Relaxed structures from a DFT study of Ca on Al's site in InAl7N8 (Cm)

They can include metastable forms and reference structures, such as a clean host or a free molecule. Learned potentials proposed many of the starting structures, and made any amorphous part.

A periodic cell (Al27CaIn4N32, charge -1), relaxed in r2SCAN:
64
Lattice="-5.0701 6.3149 5.4776 5.0701 6.3149 -5.4776 -5.1002 6.3149 -5.4806" pbc="T T T"
Al 0.036 11.031 -8.205
N -0.738 9.494 -7.441
Al -2.641 9.435 -7.334
Ca -2.529 12.637 -7.339
N -0.248 12.635 -7.273
Al -2.641 15.837 -7.333
N -3.005 6.322 -5.476
In 5.055 6.324 -5.477
N -3.17 9.486 -5.459
In 0 9.491 -5.487
N 2.106 9.53 -5.507
N -3.171 15.787 -5.458
Al -0.029 6.321 -5.443
N 1.922 6.323 -5.438
Al -5.12 9.483 -5.44
Al -5.121 15.79 -5.439
N -3.059 12.637 -5.178
Al -2.55 7.903 -4.554
Al 2.521 7.963 -4.553
N -0.693 7.793 -4.51
N -5.756 8.013 -4.453
N -5.754 10.935 -4.452
Al -2.555 11.05 -4.456
N -0.66 11.169 -4.453
Al -2.556 14.224 -4.455
N -5.756 14.337 -4.453
N -5.757 17.262 -4.455
N 1.771 4.49 -2.88
N 1.77 8.154 -2.88
N -3.129 4.699 -2.75
Al -0.056 4.715 -2.762
N -3.13 7.946 -2.751
Al -0.057 7.93 -2.761
Al -5.034 7.927 -2.724
Al -5.101 11.035 -2.716
N -3.195 11.017 -2.655
Al -0.011 11.081 -2.713
Al -5.103 14.238 -2.717
N -3.198 14.257 -2.655
N -0.701 6.322 -1.982
N -5.808 9.466 -1.962
N -0.734 12.636 -1.956
N -0.596 3.139 -1.799
Al -2.49 3.172 -1.825
Al -2.649 6.322 -1.834
Al -2.49 9.471 -1.825
N -0.596 9.506 -1.798
Al -7.583 12.636 -1.817
N -5.663 12.636 -1.816
Al -2.62 12.637 -1.817
In -0.008 6.321 -0.001
N -2.964 9.43 -0.029
In -5.071 9.468 -0.008
Al -5.039 6.324 0.062
N -3.093 6.322 0.06
Al -2.551 10.997 0.924
Al -7.62 11.055 0.923
Al -2.521 4.748 0.97
N -5.731 7.791 1.027
Al -2.523 7.897 0.971
N -5.764 11.165 0.968
N -3.171 4.808 2.773
N -3.172 7.834 2.774
Al -5.082 7.877 2.767

A periodic cell (Al27CaIn4N32, charge +1), relaxed in r2SCAN:
64
Lattice="-5.0701 6.3149 5.4776 5.0701 6.3149 -5.4776 -5.1002 6.3149 -5.4806" pbc="T T T"
Al 0.084 10.989 -8.184
Ca -2.176 12.885 -7.687
N -0.753 9.486 -7.423
Al -2.67 15.886 -7.37
Al -2.636 9.41 -7.16
N -3.197 11.85 -6.086
In -5.074 6.347 -5.467
N 1.924 6.349 -5.464
In -0.009 9.477 -5.455
N 2.084 9.568 -5.525
N -3.169 15.813 -5.479
Al -0.027 6.313 -5.431
N -3.213 9.254 -5.372
Al -5.138 9.433 -5.416
Al -5.125 15.81 -5.444
Al 2.472 8.026 -4.582
Al -2.585 10.855 -4.595
Al -2.511 7.804 -4.497
N -0.674 7.765 -4.502
N -5.751 10.929 -4.464
N -0.72 11.169 -4.461
N -5.691 14.323 -4.469
N -5.813 7.975 -4.395
Al -2.514 14.475 -4.388
N -5.78 17.286 -4.411
N 1.692 8.239 -2.917
N -3.107 4.648 -2.773
N -3.203 11.058 -2.761
Al -0.112 7.928 -2.731
Al -4.935 7.988 -2.74
N -3.092 7.992 -2.726
Al -5.12 11.046 -2.732
Al -0.023 11.093 -2.72
Al -5.126 14.227 -2.701
N -3.214 14.227 -2.707
Al -0.159 4.781 -2.583
N 1.65 4.76 -1.99
N -0.868 6.377 -1.953
N -5.818 9.457 -1.956
Al -2.597 12.632 -1.872
N -0.72 12.644 -1.941
N -0.633 3.101 -1.785
Al -2.5 3.168 -1.814
N -5.061 6.323 -1.792
Al -2.808 6.335 -1.788
Al -2.481 9.514 -1.848
N -0.609 9.548 -1.773
N -5.668 12.634 -1.804
Al -7.59 12.66 -1.817
In -0.01 6.307 -0.062
In -5.074 9.452 -0.013
N -2.966 9.469 0.008
N -8.044 12.58 0.012
Al -5.015 6.291 0.084
N -3.101 6.353 0.137
Al -2.476 11.075 0.726
Al -2.513 4.773 0.975
N -5.804 7.754 0.999
Al -2.484 7.908 0.986
Al -7.548 11.066 0.952
N -5.651 11.143 1.058
N -3.183 4.851 2.764
Al -5.09 7.88 2.775
N -3.174 7.921 2.769

A periodic cell (Al27CaIn4N32, atomic moments summing to 0.7 μB), relaxed in r2SCAN:
64
Lattice="-5.0701 6.3149 5.4776 5.0701 6.3149 -5.4776 -5.1002 6.3149 -5.4806" pbc="T T T"
Al 0.026 11.035 -8.208
N -0.739 9.494 -7.445
Al -2.637 9.439 -7.339
Ca -2.562 12.642 -7.266
N -0.285 12.636 -7.269
Al -2.637 15.836 -7.339
N -3.002 6.322 -5.486
In 5.06 6.321 -5.484
Al -5.117 9.464 -5.454
N -3.168 9.489 -5.464
In 0.005 9.489 -5.495
N 2.114 9.526 -5.502
Al -5.117 15.808 -5.454
N -3.168 15.784 -5.465
Al -0.031 6.321 -5.447
N 1.919 6.322 -5.434
N -3.119 12.635 -5.048
Al -2.55 7.897 -4.559
Al 2.527 7.95 -4.553
N -0.691 7.797 -4.515
N -5.754 8.01 -4.46
N -5.734 10.928 -4.459
N -0.663 11.179 -4.471
N -5.734 14.344 -4.459
N -5.755 17.263 -4.461
Al -2.54 10.986 -4.42
Al -2.541 14.286 -4.42
N 1.786 4.523 -2.863
N 1.781 8.126 -2.869
N -3.135 4.699 -2.755
Al -0.052 4.708 -2.773
N -3.135 7.947 -2.755
Al -0.057 7.936 -2.773
Al -5.043 7.923 -2.729
Al -5.104 11.033 -2.705
Al -0.012 11.085 -2.718
Al -5.104 14.24 -2.705
N -3.199 11.022 -2.646
N -3.198 14.251 -2.647
N -0.698 6.321 -1.993
N -5.809 9.464 -1.967
N -0.731 12.637 -1.963
Al -2.656 6.323 -1.854
N -0.594 3.139 -1.811
Al -2.488 3.18 -1.823
Al -2.488 9.465 -1.821
N -0.594 9.505 -1.811
Al -7.585 12.636 -1.825
N -5.664 12.636 -1.824
Al -2.612 12.637 -1.798
N -3.07 6.322 0.05
In -0.087 6.322 -0.022
N -2.958 9.434 -0.024
In -5.065 9.468 -0.018
Al -5.008 6.323 0.052
Al -2.545 11.009 0.929
Al -7.62 11.062 0.919
Al -2.518 4.741 0.967
N -5.734 7.78 1.008
Al -2.518 7.903 0.967
N -5.761 11.161 0.963
N -3.169 4.802 2.759
N -3.168 7.841 2.76
Al -5.081 7.874 2.76

A periodic cell (Al27CaIn4N32, charge -1), relaxed in r2SCAN:
64
Lattice="-5.0701 6.3149 5.4776 5.0701 6.3149 -5.4776 -5.1002 6.3149 -5.4806" pbc="T T T"
Al -0.034 11.039 -8.201
N -0.745 9.475 -7.448
Al -2.649 9.531 -7.345
Al -2.523 12.627 -7.289
N -0.623 12.602 -7.273
Al -2.636 15.793 -7.287
N -3.296 9.761 -5.621
In 0.018 9.479 -5.503
N 2.14 9.47 -5.493
In -5.089 12.627 -5.482
N -2.988 12.684 -5.466
Al -0.039 12.62 -5.431
N -3.183 15.738 -5.44
Al -5.122 15.781 -5.429
Al -2.574 11.1 -4.555
N -0.37 7.76 -4.469
Ca -2.612 7.926 -4.502
Al 2.537 7.89 -4.525
N -5.702 8.016 -4.459
N -5.781 10.961 -4.455
N -0.691 11.149 -4.472
Al -2.544 14.214 -4.517
N -5.766 14.312 -4.464
N -5.746 17.254 -4.46
N 1.884 4.804 -2.758
N -3.19 4.726 -2.711
Al -0.028 4.767 -2.74
Al -5.14 7.915 -2.654
Al 0.042 7.867 -2.707
N 1.952 7.875 -2.687
Al -5.106 11.028 -2.727
N -3.188 11.02 -2.719
Al -0.033 11.054 -2.731
Al -5.114 14.223 -2.724
N -3.196 14.225 -2.715
N -3.309 7.922 -2.362
N -0.731 6.32 -1.953
N -0.725 12.628 -1.986
N -0.605 3.16 -1.855
N -5.835 9.501 -1.938
Al -7.596 12.576 -1.875
Al -2.506 3.158 -1.843
Al -2.629 6.314 -1.754
N -0.581 9.463 -1.804
N -5.66 12.624 -1.832
Al -2.601 12.623 -1.844
Al -2.513 9.474 -1.75
N -8.11 12.373 -0.149
Al -0.051 3.212 0.002
In -5.054 9.468 -0.007
Al -5.053 12.606 0.018
N -3.095 12.611 -0.003
In 0.004 12.616 -0.027
N -3.166 6.285 0.089
N -2.955 9.496 0.077
Al -7.624 10.998 0.933
Al -2.541 4.713 0.959
N -5.734 7.784 1.008
Al -2.54 7.89 0.971
Al -2.511 11.073 0.958
N -5.743 11.154 0.999
N -3.201 4.708 2.722
Al -5.087 7.876 2.751
N -3.175 7.878 2.776

A periodic cell (Al27CaIn4N32, charge +1, atomic moments summing to 1.4 μB), relaxed in r2SCAN:
64
Lattice="-5.0701 6.3149 5.4776 5.0701 6.3149 -5.4776 -5.1002 6.3149 -5.4806" pbc="T T T"
Al -0.045 11.048 -8.193
N -0.761 9.478 -7.452
Al -2.661 9.532 -7.345
Al -2.532 12.623 -7.286
N -0.631 12.612 -7.273
Al -2.641 15.801 -7.286
N -3.28 9.723 -5.59
In -0.02 9.524 -5.52
N 2.099 9.455 -5.473
N -3.008 12.679 -5.47
Al -0.056 12.635 -5.427
N -3.203 15.745 -5.445
Al -5.145 15.778 -5.428
N -0.316 7.746 -4.469
Ca -2.633 7.863 -4.542
Al 2.539 7.893 -4.51
N -5.702 8.023 -4.46
N -5.807 10.952 -4.461
Al -2.59 11.102 -4.542
N -0.707 11.16 -4.461
Al -2.559 14.205 -4.514
N -5.785 14.316 -4.462
N -5.756 17.253 -4.453
N -3.201 4.728 -2.702
Al -0.042 4.777 -2.728
N 1.866 4.801 -2.746
Al -5.141 7.916 -2.652
N 1.934 7.882 -2.695
Al -5.118 11.022 -2.735
N -3.204 11.032 -2.715
Al -0.048 11.056 -2.726
Al -5.121 14.232 -2.73
N -3.21 14.231 -2.715
Al 0.036 7.88 -2.641
N -3.295 7.927 -2.421
N -0.751 6.333 -1.958
N -0.731 12.635 -1.989
N -5.846 9.498 -1.944
Al -7.588 12.587 -1.945
Al -2.612 12.634 -1.86
Al -2.524 3.152 -1.84
N -0.623 3.172 -1.842
Al -2.643 6.321 -1.751
Al -2.53 9.482 -1.761
N -0.598 9.471 -1.802
N -5.675 12.631 -1.823
N -8.157 12.278 -0.196
Al -0.052 3.218 -0.001
In -0.011 6.315 0.007
In -5.073 9.467 -0.01
Al -5.01 12.556 -0.021
N -3.088 12.62 0.003
In -0.076 12.622 -0.024
N -3.183 6.295 0.084
N -2.972 9.503 0.067
Al -2.566 4.728 0.957
N -5.753 7.794 1.015
Al -2.558 7.899 0.967
Al -7.625 10.939 0.982
Al -2.53 11.06 0.974
N -5.764 11.183 0.999
N -3.216 4.715 2.732
Al -5.102 7.891 2.752
N -3.186 7.883 2.784

A periodic cell (Al27CaIn4N32, atomic moments summing to 0.7 μB), relaxed in r2SCAN:
64
Lattice="-5.0701 6.3149 5.4776 5.0701 6.3149 -5.4776 -5.1002 6.3149 -5.4806" pbc="T T T"
Al -0.022 11.041 -8.185
Al -2.629 9.532 -7.352
N -0.734 9.476 -7.442
Al -2.513 12.632 -7.289
N -0.612 12.608 -7.274
Al -2.623 15.778 -7.293
N -3.287 9.767 -5.609
Al 0.052 6.301 -5.452
In 0.019 9.475 -5.488
N 2.142 9.476 -5.483
In -5.085 12.633 -5.479
N -2.984 12.682 -5.467
Al -0.031 12.624 -5.43
N -3.179 15.739 -5.446
Al -5.121 15.769 -5.435
Ca -2.654 7.879 -4.552
N -0.415 7.758 -4.477
Al 2.531 7.899 -4.517
N -5.694 8.019 -4.459
Al -2.558 11.11 -4.535
N -0.681 11.154 -4.471
Al -2.531 14.209 -4.509
N -5.758 14.312 -4.455
N -5.73 17.247 -4.451
N -5.774 10.966 -4.448
N 1.892 4.8 -2.75
N -3.179 4.727 -2.704
Al -0.019 4.775 -2.733
Al -5.127 7.916 -2.652
Al 0.034 7.869 -2.718
N 1.949 7.872 -2.69
Al -5.092 11.028 -2.723
N -3.177 11.029 -2.711
Al -0.026 11.046 -2.734
Al -5.1 14.227 -2.719
N -3.184 14.229 -2.711
N -3.286 7.926 -2.402
N -0.722 6.324 -1.951
N -0.704 12.631 -1.989
N -0.594 3.167 -1.851
N -5.824 9.5 -1.939
Al -7.564 12.575 -1.929
Al -2.498 3.156 -1.83
Al -2.614 6.321 -1.755
Al -2.502 9.475 -1.76
N -0.573 9.465 -1.804
N -5.649 12.627 -1.815
Al -2.588 12.63 -1.846
N -8.145 12.27 -0.193
Al -0.063 3.223 0.001
In -5.044 9.469 -0.009
N -3.07 12.613 0
In -0.056 12.623 -0.017
N -3.158 6.293 0.085
N -2.944 9.496 0.073
Al -2.536 4.722 0.957
N -5.724 7.789 1.011
Al -2.531 7.891 0.969
Al -7.594 10.946 0.976
Al -2.506 11.068 0.965
N -5.73 11.167 0.997
N -3.193 4.704 2.733
Al -5.076 7.887 2.749
N -3.161 7.878 2.787

A periodic cell (Al27CaIn4N32, charge -1), relaxed in r2SCAN:
64
Lattice="-5.0701 6.3149 5.4776 5.0701 6.3149 -5.4776 -5.1002 6.3149 -5.4806" pbc="T T T"
Al -0.044 10.985 -8.178
N -0.749 9.419 -7.459
Al -2.625 9.461 -7.32
Al -2.535 12.571 -7.264
Al -2.676 15.839 -7.273
N -0.693 12.342 -7.124
N -2.959 6.32 -5.478
Al -0.036 6.314 -5.462
N -3.162 9.47 -5.464
In -0.033 9.505 -5.512
N 2.059 9.509 -5.494
In -5.101 12.632 -5.465
N -3.011 12.627 -5.433
Al -0.05 12.571 -5.403
Al -5.122 15.795 -5.415
N -3.198 15.791 -5.412
Al 2.493 7.902 -4.582
N -0.599 7.793 -4.489
Al -2.478 7.895 -4.527
N -5.754 10.934 -4.467
Al -2.564 11.044 -4.508
Al -2.551 14.208 -4.524
N -5.768 14.321 -4.466
N -5.756 17.269 -4.456
N -0.699 11.127 -4.411
N -3.186 4.728 -2.716
N 1.885 4.731 -2.726
Al -0.008 4.76 -2.741
Ca -5.16 7.911 -2.702
N -2.894 7.919 -2.715
Al -0.009 7.877 -2.72
N 1.947 7.873 -2.705
N -3.196 11.027 -2.701
Al -5.119 11.093 -2.708
Al -0.02 11.072 -2.708
Al -5.095 14.223 -2.736
N -3.182 14.228 -2.714
N -0.73 12.625 -1.98
N -0.589 3.182 -1.876
N -0.661 6.299 -1.944
Al -2.504 3.167 -1.832
Al -2.549 6.315 -1.827
Al -2.443 9.477 -1.817
N -0.522 9.489 -1.783
N -5.943 9.766 -1.809
Al -7.584 12.636 -1.837
Al -2.607 12.627 -1.825
N -5.67 12.686 -1.829
Al -0.028 3.177 -0.033
N -3.149 6.314 0.027
In -5.07 9.493 0.015
N -2.954 9.475 0.01
N -3.178 12.607 0.01
N -0.768 1.709 0.707
Al -2.539 4.731 0.957
N -5.74 7.775 0.997
Al -2.544 7.893 0.953
Al -7.612 11.058 0.957
Al -2.534 11.059 0.955
N -5.743 11.188 1.022
N -3.205 4.787 2.748
Al -5.104 7.875 2.747
N -3.193 7.874 2.757
In -5.044 6.308 5.447

A periodic cell (Al27CaIn4N32, charge +1, atomic moments summing to 1.4 μB), relaxed in r2SCAN:
64
Lattice="-5.0701 6.3149 5.4776 5.0701 6.3149 -5.4776 -5.1002 6.3149 -5.4806" pbc="T T T"
Al -0.029 10.988 -8.179
N -0.738 9.421 -7.453
Al -2.62 9.46 -7.325
Al -2.539 12.553 -7.259
Al -2.77 15.84 -7.262
N -0.677 12.378 -7.15
N -2.96 6.328 -5.474
Al -0.032 6.31 -5.462
N -3.155 9.467 -5.463
In -0.03 9.499 -5.512
N 2.091 9.488 -5.485
In -5.1 12.635 -5.474
N -3.007 12.618 -5.435
Al -0.028 12.573 -5.41
Al -5.127 15.791 -5.408
N -3.193 15.79 -5.411
Al 2.413 7.878 -4.557
N -0.593 7.785 -4.486
Al -2.484 7.898 -4.522
N -5.747 10.917 -4.457
Al -2.552 11.041 -4.514
Al -2.553 14.2 -4.521
N -5.762 14.316 -4.463
N -5.75 17.276 -4.452
N -0.679 11.13 -4.421
N -3.182 4.723 -2.714
N 1.884 4.731 -2.728
Al -0.007 4.753 -2.741
Ca -5.215 7.944 -2.703
N -2.957 7.92 -2.719
Al -0.027 7.871 -2.712
N 1.961 7.87 -2.689
N -3.182 11.026 -2.703
Al -5.071 11.144 -2.745
Al -0.021 11.068 -2.71
Al -5.086 14.223 -2.737
N -3.179 14.221 -2.712
N -0.672 6.291 -1.951
N -0.724 12.629 -1.977
N -0.589 3.172 -1.87
Al -2.503 3.161 -1.847
Al -2.562 6.315 -1.831
Al -2.439 9.469 -1.824
N -0.515 9.483 -1.781
N -5.969 9.833 -1.773
Al -7.592 12.647 -1.838
Al -2.605 12.63 -1.825
N -5.673 12.668 -1.821
Al 0.01 3.22 -0.058
N -3.141 6.306 0.026
N -2.941 9.471 0.002
In -10.131 12.601 -0.044
N -3.171 12.602 0.016
In -5.031 9.477 0.069
N -0.81 1.728 0.669
Al -2.535 4.74 0.961
N -5.741 7.766 0.99
Al -2.535 7.886 0.953
Al -2.525 11.05 0.96
Al -7.627 11.058 0.962
N -5.751 11.179 1.006
Al -5.093 7.875 2.74
N -3.199 4.786 2.755
N -3.186 7.875 2.756

A periodic cell (Al27CaIn4N32, charge +3), relaxed in r2SCAN:
64
Lattice="-5.0701 6.3149 5.4776 5.0701 6.3149 -5.4776 -5.1002 6.3149 -5.4806" pbc="T T T"
Al -0.073 11.001 -8.175
N -0.785 9.422 -7.454
Al -2.632 9.396 -7.439
Al 2.543 9.437 -7.27
Al -2.572 12.501 -7.202
Al -2.709 15.858 -7.233
N -0.696 12.397 -7.138
In -0.066 9.648 -5.554
N 2.088 9.409 -5.425
N -3.09 12.599 -5.416
Al -0.084 12.629 -5.404
N -3.256 15.769 -5.414
N -3.103 9.391 -5.283
Al -2.188 7.705 -4.641
N -0.328 7.765 -4.501
Al 1.716 7.816 -4.531
N -5.804 10.939 -4.464
Al -2.606 14.2 -4.506
N -5.778 17.365 -4.452
Al -2.555 11.136 -4.406
N -0.713 11.184 -4.379
N -5.812 14.353 -4.44
N -3.996 8.572 -4.296
N -3.112 8.089 -3.065
Ca -5.689 7.88 -2.993
N -3.223 4.672 -2.713
N 1.833 4.696 -2.683
Al -0.067 4.759 -2.727
N 1.925 7.833 -2.653
Al -5.125 11.059 -2.713
N -3.219 11.078 -2.672
Al -0.045 11.083 -2.676
Al -5.099 14.211 -2.727
N -3.197 14.227 -2.685
Al -0.034 7.893 -2.6
N -0.82 6.339 -1.976
N -5.956 9.698 -1.854
Al -7.558 12.588 -1.901
N -5.668 12.654 -1.86
N -0.731 12.664 -1.871
N -0.588 3.151 -1.765
Al -2.704 6.236 -1.834
N -0.606 9.487 -1.783
Al -2.518 9.558 -1.835
Al -2.624 12.655 -1.787
Al -5.127 12.457 -0.063
Al 0.043 3.384 -0.049
N -3.198 6.305 0.006
In -0.09 6.37 0.006
In -5.089 9.403 -0.028
N -2.976 9.455 -0.017
N -7.893 12.538 -0.045
N -3.207 12.548 0.017
In -9.978 12.61 -0.039
Al -0.074 9.496 0.079
Al -2.577 7.88 0.932
Al -2.586 4.71 0.97
N -5.8 7.771 1.041
Al -7.602 10.958 0.969
Al -2.57 11.039 0.959
N -5.747 11.101 1.032
N -3.219 7.83 2.748
N -3.242 4.76 2.751
Al -5.12 7.87 2.757

A periodic cell (Al27CaIn4N32, atomic moments summing to 0.7 μB), relaxed in r2SCAN:
64
Lattice="-5.0701 6.3149 5.4776 5.0701 6.3149 -5.4776 -5.1002 6.3149 -5.4806" pbc="T T T"
Al -0.036 10.988 -8.191
N -0.746 9.421 -7.466
Al -2.623 9.464 -7.329
Al -2.538 12.564 -7.276
Al -2.766 15.848 -7.278
N -0.684 12.362 -7.15
N -2.958 6.325 -5.487
Al -0.024 6.326 -5.47
N -3.16 9.473 -5.475
In -0.028 9.503 -5.521
N 2.069 9.51 -5.502
N -3.009 12.627 -5.449
Al -0.038 12.568 -5.416
Al -5.127 15.793 -5.422
N -3.195 15.794 -5.421
Al 2.505 7.908 -4.598
N -0.607 7.79 -4.497
Al -2.49 7.899 -4.532
N -5.755 10.922 -4.468
Al -2.558 11.043 -4.529
Al -2.555 14.205 -4.531
N -5.762 14.314 -4.479
N -5.75 17.268 -4.465
N -0.694 11.131 -4.426
Al -5.081 11.15 -2.755
N -3.184 4.732 -2.728
N 1.882 4.735 -2.741
Al -0.008 4.755 -2.745
N -2.937 7.926 -2.723
Al -0.013 7.877 -2.736
N 1.968 7.882 -2.712
Ca -5.2 7.956 -2.663
N -3.189 11.03 -2.714
Al -0.029 11.082 -2.719
Al -5.089 14.231 -2.75
N -3.18 14.23 -2.722
N -0.666 6.301 -1.965
N -0.725 12.631 -1.981
N -0.587 3.18 -1.88
Al -2.502 3.173 -1.842
Al -2.557 6.323 -1.843
Al -2.435 9.473 -1.835
N -0.511 9.489 -1.796
N -5.976 9.855 -1.772
Al -2.598 12.634 -1.833
Al -7.595 12.65 -1.844
N -5.674 12.68 -1.833
Al -0.019 3.167 -0.04
N -3.145 6.318 0.016
In -0.002 6.311 -0.007
N -2.941 9.478 -0.006
In -10.14 12.627 -0.03
N -3.169 12.615 0.002
In -5.036 9.488 0.059
N -0.752 1.716 0.742
Al -2.543 4.737 0.942
Al -2.536 7.89 0.945
Al -7.627 11.066 0.948
Al -2.524 11.065 0.946
N -5.742 7.772 0.981
N -5.748 11.191 0.999
N -3.206 4.796 2.741
Al -5.101 7.876 2.741
N -3.191 7.879 2.745

A periodic cell (Al27CaIn4N32, charge +2, atomic moments summing to 0.7 μB), relaxed in r2SCAN:
64
Lattice="-5.0701 6.3149 5.4776 5.0701 6.3149 -5.4776 -5.1002 6.3149 -5.4806" pbc="T T T"
Al -0.07 10.897 -8.123
N -0.759 9.347 -7.419
Al -2.823 15.735 -7.351
Al -2.631 9.435 -7.301
Al -2.571 12.547 -7.252
N -0.744 12.267 -7.089
In -0.009 9.532 -5.501
In -5.043 12.784 -5.527
N -3.124 15.806 -5.451
N 1.981 6.337 -5.429
N -3.006 6.362 -5.431
N -3.187 9.468 -5.422
N 2.105 9.497 -5.45
Al -5.106 9.654 -5.444
N -2.982 12.636 -5.411
Al -0.071 12.559 -5.393
Al -5.08 15.821 -5.405
N -5.751 11.132 -4.555
N -0.546 7.771 -4.55
Al -2.398 7.929 -4.548
Al -2.554 11.06 -4.494
Al -2.54 14.21 -4.514
N -5.781 14.39 -4.452
Al 2.3 7.932 -4.402
N -0.693 11.13 -4.38
N -5.747 17.32 -4.421
N -6.106 8.723 -3.918
Al 0.016 4.684 -2.751
Ca -4.765 7.433 -2.77
Al -5.086 11.084 -2.844
N -3.201 4.734 -2.7
N 1.887 4.684 -2.723
Al -0.194 7.85 -2.715
N -2.638 7.911 -2.693
N -3.2 11.025 -2.686
Al 0.002 11.075 -2.705
Al -5.103 14.174 -2.725
N -3.192 14.23 -2.709
N 1.746 7.796 -2.629
N -6.047 9.379 -2.613
N -0.626 6.2 -1.968
N -0.74 12.666 -1.979
Al -2.512 3.148 -1.807
N -0.59 3.127 -1.779
Al -2.44 6.249 -1.773
Al -2.396 9.511 -1.808
Al -7.582 12.631 -1.834
N -5.665 12.561 -1.821
Al -2.626 12.645 -1.826
N -0.49 9.54 -1.742
In -5.086 9.444 -0.084
In 0.018 12.559 -0.104
N -3.174 6.334 0.008
N -2.99 9.492 -0.02
Al -5.051 12.603 0.003
Al -2.529 4.79 0.95
Al -2.556 7.901 0.946
N -5.73 11.125 0.949
N -5.729 7.796 0.979
Al -7.613 11.059 0.975
Al -2.545 11.057 0.979
Al -5.076 7.9 2.741
N -3.179 4.778 2.768
N -3.182 7.855 2.761

A periodic cell (Al27CaIn4N32, charge +2, atomic moments summing to 2.2 μB), relaxed in r2SCAN:
64
Lattice="-5.0701 6.3149 5.4776 5.0701 6.3149 -5.4776 -5.1002 6.3149 -5.4806" pbc="T T T"
Al -0.034 10.968 -8.186
N -0.75 9.421 -7.442
Al -2.63 9.457 -7.321
Al -2.55 12.566 -7.273
Al -2.748 15.843 -7.261
N -0.672 12.378 -7.142
N -2.965 6.322 -5.475
Al -0.034 6.313 -5.463
N -3.168 9.464 -5.457
In -0.034 9.507 -5.506
N 2.08 9.493 -5.488
In -5.109 12.641 -5.47
N -3.003 12.616 -5.446
Al -0.029 12.579 -5.386
Al -5.121 15.786 -5.405
N -3.19 15.79 -5.413
Al -2.469 7.896 -4.573
Al 2.409 7.884 -4.572
N -0.588 7.794 -4.471
N -5.75 10.921 -4.462
Al -2.56 11.034 -4.509
Al -2.56 14.205 -4.517
N -5.76 14.314 -4.46
N -5.757 17.271 -4.452
N -0.691 11.132 -4.415
N -3.19 4.723 -2.714
Al -0.014 4.749 -2.747
N 1.883 4.736 -2.721
Ca -5.187 7.934 -2.725
N -2.871 7.902 -2.717
Al 0.011 7.885 -2.712
N 1.985 7.876 -2.699
N -3.191 11.014 -2.702
Al -5.082 11.148 -2.742
Al -0.016 11.073 -2.709
Al -5.094 14.221 -2.728
N -3.189 14.219 -2.714
N -0.666 6.313 -1.955
N -0.735 12.635 -1.975
N -0.598 3.174 -1.875
Al -2.514 3.153 -1.847
Al -2.563 6.265 -1.796
Al -2.42 9.506 -1.798
N -0.507 9.48 -1.785
N -5.951 9.811 -1.785
Al -2.618 12.63 -1.828
Al -7.596 12.65 -1.838
N -5.681 12.67 -1.813
Al 0.001 3.231 -0.071
N -3.148 6.31 0.033
N -2.948 9.47 0.007
N -3.176 12.602 0.012
In -5.04 9.481 0.07
N -0.801 1.719 0.656
Al -2.543 4.736 0.964
N -5.748 7.773 0.99
Al -2.537 7.888 0.964
Al -7.628 11.055 0.96
Al -2.534 11.053 0.959
N -5.753 11.183 1.005
Al -5.098 7.88 2.74
N -3.194 4.786 2.758
N -3.194 7.879 2.757
In -5.029 6.266 5.426
